Relaxed surfaces of Sc6Cu2O (P21/c)

Miller indices refer to the conventional cell with roughly a = 6.1 Å, b = 6.3 Å, c = 10.6 Å, beta = 124.4°. A slab's termination, or an adsorbate's site, needn't be the most stable one. Unless it was free, the lattice is the bulk crystal's, which may come from another functional.

A (001) slab with Sc4O beyond the crystal's formula (4 Cu, 3 O and 16 Sc atoms), relaxed in r2SCAN:
23
Lattice="6.0272 0 0 0 6.2117 0 0 0 24.6113" pbc="T T F"
Sc 4.289 5.045 7.544
Sc 4.966 1.861 7.603
O 6.017 6.206 7.949
Sc 1.863 1.248 8.321
Sc 1.229 4.397 8.358
Cu 2.916 5.836 10.039
Sc 5.464 0.109 10.14
Cu 0.28 2.72 10.095
Sc 3.769 3.225 10.119
Sc 1.933 1.301 11.815
Sc 1.366 4.368 11.825
O 3.134 3.106 12.306
Sc 4.903 1.844 12.786
Sc 4.335 4.911 12.796
Sc 2.5 2.986 14.493
Cu 5.989 3.491 14.516
Sc 0.805 6.103 14.471
Cu 3.353 0.376 14.573
Sc 5.04 1.815 16.254
Sc 4.406 4.963 16.29
O 0.252 0.006 16.662
Sc 1.303 4.35 17.008
Sc 1.979 1.167 17.067

A (001) slab with Sc8 beyond the crystal's formula (8 Cu, 4 O and 32 Sc atoms), relaxed in r2SCAN:
44
Lattice="8.6552 0 0 0.261 8.6513 0 0 0 24.6113" pbc="T T F"
Sc 0.707 2.144 7.522
Sc 2.422 4.798 7.519
Sc 6.574 0.529 7.556
Sc 5.093 6.36 7.583
O 4.458 4.345 7.955
Sc 4.026 2.204 8.342
Sc 6.647 3.854 8.338
Sc 2.55 8.149 8.332
Sc 8.443 6.459 8.389
Cu 2.003 6.293 10.041
Sc 8.353 0.503 10.103
Cu 2.162 1.666 10.057
Cu 6.202 1.978 10.063
Sc 0.754 3.848 10.124
Sc 4.126 4.811 10.135
Cu 6.585 5.999 10.133
Sc 5.212 8.19 10.115
Sc 4.066 2.062 11.821
Sc 6.733 3.845 11.841
Sc 8.546 6.386 11.827
Sc 2.54 8.157 11.806
O 0.221 4.242 12.313
O 4.666 8.562 12.298
Sc 6.549 0.308 12.77
Sc 0.56 2.091 12.79
Sc 2.347 4.646 12.805
Sc 4.997 6.418 12.785
Sc 3.873 0.305 14.487
Cu 7.079 2.175 14.548
Sc 4.929 3.649 14.508
Sc 8.33 4.613 14.496
Cu 6.957 6.804 14.479
Sc 0.761 7.993 14.476
Cu 2.465 2.487 14.554
Cu 2.884 6.511 14.57
Sc 5.099 6.344 16.222
Sc 6.635 0.298 16.274
Sc 0.6 1.948 16.269
Sc 2.338 4.655 16.28
O 0.429 8.459 16.656
Sc 8.45 6.443 17.028
Sc 3.92 2.008 17.089
Sc 6.707 3.623 17.056
Sc 2.465 8.005 17.092

A (001) slab with Sc4 beyond the crystal's formula (12 Cu, 6 O and 40 Sc atoms), relaxed in r2SCAN:
58
Lattice="6.2117 0 0 0 12.0544 0 0 0 28.9845" pbc="T T F"
Sc 4.158 10.865 7.543
Sc 1.156 10.082 7.597
O 3.057 9.063 7.974
Sc 1.806 1.09 8.384
Sc 4.919 7.946 8.433
Sc 4.895 1.783 8.471
Sc 1.852 7.275 8.485
Sc 2.933 3.705 9.973
Cu 3.465 0.137 10.105
Sc 6.052 5.277 10.062
Cu 3.485 6.238 10.139
Sc 6.07 11.318 10.144
Cu 0.38 2.736 10.168
Cu 0.389 8.814 10.181
Sc 2.985 9.687 10.169
Sc 1.798 1.164 11.843
Sc 4.907 1.676 11.811
Sc 1.786 7.179 11.835
Sc 4.931 7.701 11.859
O 0.006 5.933 12.26
O 0.002 11.974 12.339
Sc 1.315 4.202 12.71
Sc 4.435 4.686 12.709
Sc 1.296 10.234 12.821
Sc 4.436 10.742 12.839
Cu 5.894 3.068 14.416
Cu 2.807 5.795 14.449
Sc 0.116 6.552 14.448
Sc 0.125 0.558 14.471
Sc 3.231 2.254 14.513
Sc 3.221 8.314 14.537
Cu 5.913 9.071 14.535
Cu 2.788 11.798 14.568
Sc 1.33 4.125 16.146
Sc 4.402 4.633 16.164
Sc 1.329 10.18 16.275
Sc 4.421 10.664 16.274
O 3.107 2.893 16.645
O 3.111 8.934 16.724
Sc 4.903 1.648 17.141
Sc 1.825 7.165 17.125
Sc 4.892 7.688 17.149
Sc 1.801 1.136 17.174
Cu 3.486 0.077 18.816
Sc 2.964 3.548 18.841
Sc 6.091 5.18 18.815
Cu 3.495 6.052 18.804
Cu 0.379 8.629 18.846
Cu 0.359 2.675 18.879
Sc 2.946 9.589 18.923
Sc 6.038 11.162 19.011
Sc 1.789 1.029 20.513
Sc 4.958 7.592 20.5
Sc 4.911 1.722 20.601
Sc 1.813 6.921 20.552
O 6.163 5.804 21.011
Sc 1.052 4.002 21.442
Sc 4.262 4.784 21.387

A (001) slab with Sc4O2 beyond the crystal's formula (8 Cu, 6 O and 28 Sc atoms), relaxed in r2SCAN:
42
Lattice="6.0272 0 0 0 12.4235 0 0 0 24.6113" pbc="T T F"
Sc 5.049 1.796 7.618
Sc 4.31 5.043 7.559
O 0.258 0.201 8.044
O 5.998 6.023 8.092
Sc 1.429 7.494 8.369
Sc 1.233 4.369 8.455
Sc 1.197 10.8 8.486
Sc 1.874 1.412 8.603
Cu 2.847 5.887 9.97
Sc 3.78 9.39 9.957
Sc 5.44 0.131 10.103
Cu 0.231 2.795 10.24
Sc 3.772 3.248 10.192
Sc 5.375 6.274 10.155
Cu 0.266 9.033 10.151
Cu 2.932 12.155 10.212
Sc 1.915 7.546 11.715
Sc 1.463 10.641 11.784
Sc 1.829 1.379 11.945
Sc 1.381 4.414 11.903
O 3.173 9.287 12.22
O 3.096 3.137 12.392
Sc 4.887 8.009 12.708
Sc 4.44 11.045 12.666
Sc 4.806 1.783 12.827
Sc 4.354 4.878 12.897
Cu 3.336 0.269 14.4
Sc 2.496 9.175 14.42
Cu 0.01 9.629 14.372
Cu 6.003 3.391 14.46
Sc 0.894 6.149 14.457
Sc 0.829 12.293 14.508
Cu 3.422 6.536 14.641
Sc 2.488 3.033 14.654
Sc 4.395 11.011 16.008
Sc 5.072 1.624 16.125
Sc 4.84 4.929 16.242
Sc 5.036 8.054 16.157
O 0.271 6.4 16.519
O 6.011 12.223 16.568
Sc 1.219 10.628 16.994
Sc 1.959 7.381 17.053

A (001) slab with Sc6O2 beyond the crystal's formula (8 Cu, 6 O and 30 Sc atoms), relaxed in r2SCAN:
44
Lattice="6.0272 0 0 0 12.4235 0 0 0 24.6113" pbc="T T F"
Sc 4.304 5.139 7.55
Sc 4.925 1.882 7.613
Sc 4.256 11.25 7.673
O 5.997 0.003 7.995
O 6.024 6.053 8.093
Sc 1.868 1.304 8.344
Sc 1.477 7.523 8.334
Sc 1.241 4.37 8.435
Sc 1.291 10.764 8.541
Cu 2.858 5.907 9.967
Sc 3.75 9.285 10.006
Cu 2.971 12.13 10.104
Sc 5.493 0.193 10.176
Cu 0.262 2.751 10.179
Sc 3.758 3.249 10.152
Sc 5.4 6.262 10.155
Cu 0.252 9.024 10.155
Sc 1.896 7.529 11.73
Sc 1.438 10.617 11.818
Sc 1.893 1.342 11.905
Sc 1.383 4.391 11.883
O 3.15 9.297 12.249
O 3.118 3.127 12.362
Sc 4.885 8.032 12.729
Sc 4.376 11.081 12.706
Sc 4.831 1.806 12.793
Sc 4.373 4.894 12.881
Cu 6.007 9.672 14.433
Sc 0.775 12.23 14.436
Cu 3.298 0.293 14.508
Cu 6.017 3.399 14.456
Sc 0.869 6.161 14.456
Sc 2.51 9.175 14.459
Sc 2.519 3.139 14.606
Cu 3.411 6.517 14.644
Sc 4.977 1.66 16.07
Sc 5.028 8.054 16.176
Sc 4.792 4.9 16.277
Sc 4.401 11.12 16.267
O 0.244 6.37 16.519
O 0.272 12.42 16.616
Sc 2.013 1.173 16.938
Sc 1.343 10.541 16.998
Sc 1.965 7.285 17.062

A (001) slab with Sc12O2 beyond the crystal's formula (8 Cu, 6 O and 36 Sc atoms), relaxed in r2SCAN:
50
Lattice="6.2117 0 0 0 12.0544 0 0 0 28.0884" pbc="T T F"
Sc 2.942 3.945 7.774
Sc 6.083 4.913 7.832
Sc 1.97 6.798 9.13
Sc 5.131 1.957 9.214
Sc 5.113 7.654 9.175
Sc 1.931 1.126 9.277
O 0.069 0.067 9.572
O 6.201 5.908 9.775
Sc 1.33 10.226 9.968
Sc 4.491 10.908 9.972
Sc 1.22 4.088 10.338
Sc 4.342 4.766 10.335
Cu 5.874 9.191 11.648
Sc 3.235 8.325 11.702
Cu 2.762 11.726 11.728
Sc 0.141 0.573 11.801
Sc 0.116 6.625 11.842
Sc 3.222 2.179 11.954
Cu 5.814 3.038 12.026
Cu 2.72 5.823 12.022
Sc 1.314 10.158 13.483
Sc 4.407 10.69 13.481
Sc 1.341 4.124 13.676
Sc 4.387 4.6 13.653
O 3.112 8.973 13.933
O 3.1 2.839 14.155
Sc 1.825 7.212 14.435
Sc 4.871 7.689 14.413
Sc 1.805 1.123 14.607
Sc 4.898 1.655 14.605
Cu 3.492 5.99 16.066
Cu 0.397 8.775 16.062
Sc 2.99 9.633 16.134
Sc 6.095 5.187 16.246
Sc 6.071 11.24 16.287
Cu 3.45 0.086 16.36
Cu 0.337 2.621 16.441
Sc 2.977 3.488 16.387
Sc 1.87 7.047 17.753
Sc 4.992 7.725 17.751
Sc 1.721 0.905 18.116
Sc 4.882 1.587 18.121
O 0.011 5.904 18.313
O 6.143 11.746 18.516
Sc 4.281 10.687 18.812
Sc 1.099 4.159 18.914
Sc 1.08 9.855 18.875
Sc 4.241 5.015 18.958
Sc 0.129 6.899 20.257
Sc 3.27 7.868 20.314

A (001) slab with Sc12 beyond the crystal's formula (8 Cu, 4 O and 36 Sc atoms), relaxed in r2SCAN:
48
Lattice="6.2117 0 0 0 12.0544 0 0 0 28.0884" pbc="T T F"
Sc 2.951 4.049 7.752
Sc 6.077 5.052 7.815
Sc 5.147 2.106 9.105
Sc 2.056 1.17 9.159
Sc 1.983 6.857 9.171
Sc 5.112 7.732 9.22
O 0.009 5.984 9.793
Sc 1.383 10.114 10.011
Sc 4.42 10.875 10.031
Sc 1.221 4.14 10.291
Sc 4.371 4.844 10.338
Sc 0.127 0.553 11.699
Cu 5.839 9.235 11.684
Sc 3.242 8.29 11.801
Cu 2.72 11.752 11.785
Sc 3.24 2.244 11.866
Sc 0.148 6.699 11.879
Cu 5.852 3.043 11.982
Cu 2.716 5.812 12.029
Sc 1.303 10.122 13.53
Sc 4.362 10.668 13.518
Sc 1.347 4.177 13.629
Sc 4.443 4.639 13.652
O 3.106 2.893 14.044
O 3.106 8.92 14.044
Sc 1.768 1.147 14.437
Sc 4.865 1.609 14.459
Sc 1.85 7.172 14.57
Sc 4.909 7.718 14.558
Cu 0.36 2.743 16.106
Cu 3.496 12.028 16.059
Sc 2.972 3.541 16.222
Sc 6.064 11.141 16.21
Cu 3.491 6.088 16.303
Sc 2.97 9.55 16.288
Sc 6.085 5.232 16.389
Cu 0.373 8.605 16.405
Sc 1.841 0.942 17.75
Sc 4.99 1.645 17.797
Sc 1.792 6.965 18.058
Sc 4.829 7.726 18.078
O 6.203 11.856 18.296
Sc 4.155 4.615 18.929
Sc 1.099 10.108 18.868
Sc 4.229 10.983 18.918
Sc 1.065 3.68 18.983
Sc 0.134 0.734 20.273
Sc 3.261 1.736 20.337

A (001) slab with Cu2Sc10 beyond the crystal's formula (6 Cu, 2 O and 22 Sc atoms), relaxed in r2SCAN:
30
Lattice="6.0272 0 0 0 6.2117 0 0 0 28.9845" pbc="T T F"
Sc 1.983 1.126 7.523
Sc 1.127 4.242 7.512
Sc 4.941 1.808 8.36
Sc 4.209 4.932 8.373
Cu 3.271 0.403 10.1
Sc 2.384 2.996 10.079
Cu 5.875 3.488 10.079
Sc 0.741 6.089 10.118
Sc 4.862 1.799 11.829
Sc 4.359 4.933 11.821
O 0.082 0.016 12.311
Sc 1.819 1.324 12.771
Sc 1.328 4.452 12.785
Sc 5.481 0.134 14.465
Cu 0.247 2.811 14.509
Sc 3.761 3.24 14.52
Cu 2.968 5.917 14.476
Sc 1.887 1.346 16.2
Sc 1.396 4.43 16.213
O 3.133 3.121 16.673
Sc 4.883 1.827 17.163
Sc 4.38 4.905 17.155
Cu 3.367 0.382 18.906
Sc 2.474 2.983 18.866
Cu 5.971 3.509 18.884
Sc 0.831 6.102 18.906
Sc 5.034 1.826 20.611
Sc 4.301 4.914 20.624
Sc 2.088 1.136 21.472
Sc 1.232 4.232 21.462

A (001) slab (16 Cu, 8 O and 48 Sc atoms), relaxed in r2SCAN:
72
Lattice="8.6552 0 0 0.261 8.6513 0 0 0 32.3929" pbc="T T F"
O 0.488 8.35 7.66
Sc 4.133 2.176 8.117
Sc 6.656 4.022 8.079
Sc 8.583 6.527 8.102
Sc 2.416 8.372 8.1
Sc 8.218 0.68 9.341
Sc 4.085 4.906 9.509
Sc 0.717 3.91 9.645
Sc 5.174 8.226 9.643
Cu 6.605 6.124 9.732
Cu 2.163 1.833 9.767
Cu 6.205 2.121 9.752
Cu 2.086 6.394 9.795
Sc 4.14 2.142 11.385
Sc 6.664 4.036 11.376
Sc 8.592 6.489 11.358
Sc 2.45 8.371 11.369
O 0.171 4.296 11.833
O 4.629 8.612 11.837
Sc 6.518 0.247 12.262
Sc 0.358 2.13 12.261
Sc 2.315 4.573 12.271
Sc 4.812 6.46 12.272
Sc 3.856 0.336 13.979
Cu 6.883 2.199 14.011
Cu 2.359 2.39 13.988
Sc 8.318 4.67 13.975
Cu 2.678 6.525 14.021
Cu 6.816 6.721 13.986
Sc 4.876 3.749 14.056
Sc 0.673 8.076 14.053
Sc 6.553 0.223 15.715
Sc 0.399 2.09 15.713
Sc 2.359 4.545 15.717
Sc 4.859 6.414 15.715
O 4.517 4.265 16.195
O 0.314 8.596 16.198
Sc 4.172 2.12 16.68
Sc 6.672 3.987 16.678
Sc 8.628 6.448 16.678
Sc 2.473 8.316 16.676
Sc 8.349 0.462 18.337
Sc 4.158 4.785 18.339
Cu 2.212 1.82 18.405
Cu 6.342 2.011 18.382
Sc 0.714 3.874 18.414
Cu 6.671 6.14 18.407
Cu 2.153 6.336 18.372
Sc 5.169 8.191 18.418
Sc 4.213 2.08 20.132
Sc 6.708 3.963 20.131
Sc 8.675 6.402 20.12
Sc 2.516 8.288 20.122
O 0.202 4.25 20.556
O 4.66 8.566 20.56
Sc 6.561 0.174 21.017
Sc 0.43 2.068 21.008
Sc 2.381 4.491 21.024
Sc 4.895 6.372 21.035
Cu 7.021 2.089 22.641
Cu 2.407 2.377 22.626
Cu 2.746 6.468 22.598
Sc 3.853 0.3 22.748
Sc 8.313 4.635 22.749
Cu 6.881 6.737 22.661
Sc 0.746 7.955 22.884
Sc 5.008 3.53 23.052
Sc 6.569 0.188 24.314
Sc 0.437 2.034 24.276
Sc 2.415 4.489 24.293
Sc 4.904 6.334 24.291
O 4.343 4.511 24.733

A (001) slab with Cu4Sc8 beyond the crystal's formula (12 Cu, 4 O and 32 Sc atoms), relaxed in r2SCAN:
48
Lattice="6.2117 0 0 0 12.0544 0 0 0 27.0603" pbc="T T F"
Sc 1.591 1.426 7.701
Sc 4.682 1.432 7.701
Sc 3.133 3.65 9.041
Sc 3.133 9.398 9.079
Sc 0.029 5.545 9.2
Sc 0.029 11.342 9.157
Cu 0.028 2.956 9.276
Cu 3.134 11.969 9.315
Cu 3.135 6.008 9.718
Cu 0.028 8.917 9.656
Sc 1.579 1.448 10.876
Sc 4.685 1.441 10.877
Sc 1.569 7.475 11.056
Sc 4.699 7.471 11.056
O 0.029 11.996 11.34
O 0.03 5.916 11.386
Sc 1.583 4.432 11.768
Sc 4.693 4.426 11.767
Sc 1.592 10.501 11.756
Sc 4.684 10.494 11.757
Sc 0.028 0.527 13.486
Cu 0.034 3.042 13.52
Cu 3.141 5.816 13.55
Sc 0.027 6.491 13.505
Cu 0.035 9.051 13.51
Cu 3.14 11.824 13.54
Sc 3.134 2.285 13.574
Sc 3.133 8.376 13.556
Sc 1.578 4.373 15.303
Sc 4.698 4.366 15.304
Sc 1.587 10.441 15.293
Sc 4.689 10.435 15.292
O 3.135 2.871 15.72
O 3.136 8.951 15.674
Sc 1.593 7.395 16.004
Sc 4.675 7.392 16.005
Sc 1.579 1.371 16.184
Sc 4.685 1.365 16.184
Cu 0.029 8.859 17.343
Cu 3.134 5.949 17.404
Cu 0.028 2.898 17.746
Cu 3.134 11.91 17.784
Sc 3.134 3.524 17.903
Sc 3.135 9.322 17.86
Sc 0.027 5.469 17.981
Sc 0.027 11.217 18.02
Sc 1.576 1.381 19.359
Sc 4.697 1.386 19.359

A (001) slab with Cu6Sc14 beyond the crystal's formula (10 Cu, 2 O and 26 Sc atoms), relaxed in r2SCAN:
38
Lattice="6.0272 0 0 0 6.2117 0 0 0 32.4616" pbc="T T F"
Sc 2.793 3.088 7.436
Sc 0.469 6.196 7.44
Cu 0.247 3.093 7.991
Cu 3.011 6.2 7.992
Sc 4.652 1.554 9.344
Sc 4.63 4.657 9.343
Sc 1.66 1.519 10.038
Sc 1.598 4.619 10.036
Cu 0.243 2.934 11.798
Cu 2.992 6.048 11.8
Sc 5.519 0.096 11.902
Sc 3.755 3.202 11.924
Sc 1.408 4.464 13.546
Sc 1.873 1.38 13.558
O 3.13 3.153 14.057
Sc 4.864 1.829 14.529
Sc 4.399 4.915 14.53
Cu 3.3 0.349 16.243
Sc 2.495 3.035 16.204
Cu 6.022 3.455 16.218
Sc 0.801 6.141 16.258
Sc 4.924 1.809 17.931
Sc 4.458 4.934 17.932
O 0.165 0.047 18.404
Sc 1.887 1.358 18.916
Sc 1.423 4.486 18.904
Sc 5.568 0.096 20.538
Sc 3.804 3.202 20.56
Cu 0.303 2.942 20.662
Cu 3.053 6.04 20.663
Sc 1.698 1.513 22.426
Sc 1.635 4.625 22.423
Sc 4.693 1.552 23.118
Sc 4.671 4.66 23.117
Cu 0.284 3.094 24.469
Cu 3.048 6.199 24.471
Sc 2.827 3.09 25.022
Sc 0.503 6.194 25.025

A (001) slab with Cu8Sc16 beyond the crystal's formula (16 Cu, 4 O and 40 Sc atoms), relaxed in r2SCAN:
60
Lattice="6.0272 0 0 0 12.4235 0 0 0 28.0884" pbc="T T F"
Sc 5.711 0.087 7.435
Sc 5.718 6.277 7.435
Sc 3.404 9.369 7.438
Sc 3.412 3.161 7.559
Cu 3.178 0.038 7.998
Cu 5.975 3.142 7.966
Cu 3.185 6.285 8.003
Cu 5.955 9.357 7.983
Sc 1.528 4.694 9.333
Sc 1.532 10.898 9.331
Sc 1.568 1.584 9.357
Sc 1.573 7.806 9.356
O 3.064 3.164 9.722
Sc 4.611 7.85 10.039
Sc 4.53 10.965 10.029
Sc 4.607 1.642 10.068
Sc 4.535 4.746 10.059
Cu 3.209 0.217 11.819
Cu 5.982 3.327 11.812
Cu 3.214 6.425 11.806
Cu 5.954 9.542 11.779
Sc 2.481 3.07 11.87
Sc 0.698 6.142 11.924
Sc 2.452 9.27 11.91
Sc 0.696 12.352 11.922
Sc 4.848 1.771 13.546
Sc 4.858 7.992 13.547
Sc 4.37 4.908 13.56
Sc 4.375 11.108 13.558
O 0.081 0 14.044
O 0.081 6.212 14.044
Sc 1.814 1.316 14.531
Sc 1.33 4.432 14.542
Sc 1.818 7.515 14.528
Sc 1.34 10.652 14.542
Sc 5.492 0.071 16.166
Sc 3.737 3.154 16.179
Sc 5.491 6.281 16.164
Sc 3.708 9.354 16.219
Cu 0.234 2.881 16.31
Cu 2.975 5.998 16.282
Cu 0.206 9.097 16.276
Cu 2.98 12.206 16.27
Sc 1.577 4.574 18.049
Sc 1.653 7.677 18.03
Sc 1.582 10.781 18.02
Sc 1.658 1.458 18.059
O 3.124 9.26 18.367
Sc 4.616 4.618 18.733
Sc 4.62 10.84 18.732
Sc 4.656 1.525 18.757
Sc 4.66 7.73 18.756
Cu 0.234 3.067 20.105
Cu 3.004 6.139 20.085
Cu 0.213 9.282 20.122
Cu 3.01 12.385 20.09
Sc 2.776 9.262 20.529
Sc 2.785 3.055 20.65
Sc 0.47 6.146 20.653
Sc 0.477 12.336 20.654

A (001) slab with Cu4Sc24 beyond the crystal's formula (12 Cu, 4 O and 48 Sc atoms), relaxed in r2SCAN:
64
Lattice="6.2117 0 0 0 12.0544 0 0 0 32.4616" pbc="T T F"
Sc 0.196 0.954 7.714
Sc 3.311 2.015 7.718
Sc 1.06 3.856 9.114
Sc 4.174 11.155 9.118
Sc 4.181 4.829 9.17
Sc 1.062 10.185 9.179
Sc 1.747 7.123 10.032
Sc 4.878 7.871 10.057
Sc 1.878 1.105 10.26
Sc 5.003 1.843 10.276
Cu 3.465 6.228 11.742
Sc 2.984 9.653 11.733
Sc 3.001 3.691 11.836
Sc 6.098 5.314 11.779
Cu 0.378 8.762 11.783
Sc 6.09 11.289 11.888
Cu 3.505 0.087 11.964
Cu 0.426 2.824 12
Sc 1.796 7.205 13.533
Sc 4.923 7.691 13.524
Sc 1.784 1.188 13.62
Sc 4.915 1.642 13.618
O 0.016 5.97 14.025
O 0.024 11.935 14.069
Sc 1.326 4.242 14.505
Sc 4.474 4.705 14.509
Sc 1.359 10.23 14.518
Sc 4.465 10.682 14.522
Sc 0.126 0.509 16.207
Cu 5.953 3.038 16.214
Cu 2.826 5.767 16.237
Sc 0.139 6.602 16.19
Cu 5.932 9.099 16.225
Cu 2.847 11.829 16.248
Sc 3.232 2.303 16.254
Sc 3.245 8.265 16.271
Sc 1.359 4.184 17.94
Sc 4.465 4.637 17.944
Sc 1.369 10.162 17.953
Sc 4.431 10.624 17.957
O 3.13 2.931 18.392
O 3.122 8.897 18.437
Sc 1.809 1.17 18.844
Sc 4.89 1.624 18.841
Sc 1.817 7.175 18.937
Sc 4.902 7.662 18.929
Cu 0.399 2.725 20.498
Cu 3.532 12.043 20.462
Sc 2.984 3.577 20.574
Sc 6.107 11.176 20.626
Sc 6.09 5.213 20.728
Cu 3.484 6.104 20.679
Cu 0.359 8.639 20.719
Sc 2.992 9.552 20.682
Sc 1.897 0.969 22.185
Sc 4.984 1.707 22.202
Sc 1.772 6.996 22.405
Sc 4.852 7.743 22.429
Sc 1.068 3.712 23.344
Sc 4.168 4.682 23.282
Sc 1.075 10.037 23.291
Sc 4.166 11.011 23.348
Sc 0.205 0.797 24.743
Sc 3.302 1.858 24.747

A (10-4) slab with CH3 added as an adsorbate (1 C, 16 Cu, 3 H, 8 O and 48 Sc atoms), relaxed in r2SCAN with the first 36 atoms held:
76
Lattice="6.2117 0 0 0 20.1584 0 0 0 24.1436" pbc="T T F"
Sc 6.187 3.569 6.395
Sc 3.131 13.648 6.395
Cu 3.556 2.742 6.523
Cu 5.762 12.821 6.523
Sc 4.925 7.514 6.666
Sc 4.392 17.594 6.666
Sc 1.784 8.031 6.847
Sc 1.322 18.11 6.847
O 6.199 9.282 6.95
O 3.119 19.361 6.95
Sc 4.96 0.464 6.978
Sc 4.357 10.543 6.978
Sc 2.956 5.082 7.247
Sc 0.15 15.161 7.247
Sc 1.924 0.989 7.323
Sc 1.182 11.069 7.323
Cu 0.328 5.775 7.652
Cu 2.778 15.854 7.652
Cu 3.434 8.21 8.828
Cu 5.884 18.29 8.828
Sc 4.413 2.885 9.088
Sc 4.905 12.964 9.088
Sc 6.095 8.954 9.183
Sc 3.223 19.034 9.183
Sc 1.337 3.347 9.343
Sc 1.769 13.426 9.343
O 3.114 4.683 9.5
O 6.204 14.762 9.5
Sc 4.87 5.996 9.624
Sc 4.448 16.075 9.624
Sc 1.81 6.434 9.84
Sc 1.296 16.513 9.84
Sc 0.12 0.388 9.925
Sc 2.986 10.467 9.925
Cu 2.776 1.163 10.246
Cu 0.33 11.242 10.246
Cu 5.886 3.494 11.395
Cu 3.422 13.584 11.413
Sc 3.222 4.264 11.716
Sc 6.12 14.33 11.689
Sc 4.421 8.31 11.813
Sc 4.884 18.392 11.827
Sc 1.359 8.717 12.012
Sc 1.732 18.806 12.028
O 3.103 10.043 12.138
O 6.207 20.132 12.16
Sc 4.446 1.319 12.295
Sc 4.85 11.414 12.335
Sc 1.314 1.764 12.55
Sc 0.119 5.779 12.458
Sc 1.776 11.81 12.516
Sc 3.012 15.876 12.454
Cu 2.797 6.519 12.814
Cu 0.22 16.565 12.841
Cu 5.918 8.992 13.993
Cu 3.356 19.067 14.021
Sc 5.024 3.688 14.319
Sc 4.464 13.879 14.34
Sc 3.233 9.642 14.404
Sc 6.061 19.738 14.407
Sc 1.396 14.186 14.618
Sc 1.852 4.193 14.668
O 0.017 5.463 14.692
O 3.116 15.576 14.692
Sc 4.439 6.73 14.795
Sc 4.8 16.949 14.866
Sc 1.702 17.246 14.915
Sc 1.299 7.221 14.969
Cu 2.871 12.02 15
Cu 0.422 1.921 15.098
Sc 3.107 1.142 15.223
Sc 0.08 11.202 15.234
C 0.065 18.208 16.42
H 6.186 19.287 16.675
H 5.459 17.764 17.012
H 0.96 17.924 17.005

A (10-4) slab with CH3 added as an adsorbate (1 C, 16 Cu, 3 H, 8 O and 48 Sc atoms), relaxed in r2SCAN with the first 36 atoms held:
76
Lattice="6.2117 0 0 0 20.1584 0 0 0 24.1436" pbc="T T F"
Sc 6.187 3.569 6.395
Sc 3.131 13.648 6.395
Cu 3.556 2.742 6.523
Cu 5.762 12.821 6.523
Sc 4.925 7.514 6.666
Sc 4.392 17.594 6.666
Sc 1.784 8.031 6.847
Sc 1.322 18.11 6.847
O 6.199 9.282 6.95
O 3.119 19.361 6.95
Sc 4.96 0.464 6.978
Sc 4.357 10.543 6.978
Sc 2.956 5.082 7.247
Sc 0.15 15.161 7.247
Sc 1.924 0.989 7.323
Sc 1.182 11.069 7.323
Cu 0.328 5.775 7.652
Cu 2.778 15.854 7.652
Cu 3.434 8.21 8.828
Cu 5.884 18.29 8.828
Sc 4.413 2.885 9.088
Sc 4.905 12.964 9.088
Sc 6.095 8.954 9.183
Sc 3.223 19.034 9.183
Sc 1.337 3.347 9.343
Sc 1.769 13.426 9.343
O 3.114 4.683 9.5
O 6.204 14.762 9.5
Sc 4.87 5.996 9.624
Sc 4.448 16.075 9.624
Sc 1.81 6.434 9.84
Sc 1.296 16.513 9.84
Sc 0.12 0.388 9.925
Sc 2.986 10.467 9.925
Cu 2.776 1.163 10.246
Cu 0.33 11.242 10.246
Cu 5.893 3.526 11.409
Cu 3.432 13.573 11.399
Sc 3.217 4.287 11.706
Sc 6.093 14.339 11.716
Sc 4.402 8.279 11.82
Sc 4.907 18.385 11.804
Sc 1.363 8.717 12.022
Sc 1.756 18.816 12.017
O 3.097 10.043 12.14
O 0.005 20.134 12.139
Sc 4.45 1.321 12.287
Sc 4.87 11.377 12.297
Sc 1.317 1.771 12.547
Sc 0.101 5.831 12.494
Sc 2.986 15.864 12.458
Sc 1.794 11.842 12.553
Cu 0.313 16.598 12.814
Cu 2.836 6.499 12.977
Cu 5.903 9.037 13.931
Cu 3.42 19.063 13.992
Sc 5.007 3.697 14.266
Sc 4.289 13.762 14.31
Sc 3.245 9.636 14.374
Sc 6.058 19.744 14.391
Sc 1.859 4.243 14.629
O 0.029 5.4 14.594
Sc 1.254 14.279 14.665
O 3.085 15.543 14.693
Sc 4.879 16.803 14.798
Sc 1.808 17.31 14.97
Cu 0.426 1.939 15.092
Sc 4.523 6.745 15.099
Cu 2.688 11.988 15.108
Sc 3.087 1.127 15.233
Sc 1.148 7.256 15.174
Sc 0.002 11.226 15.224
C 5.871 7.114 16.979
H 5.93 6.104 17.419
H 4.947 7.573 17.367
H 0.448 7.708 17.468
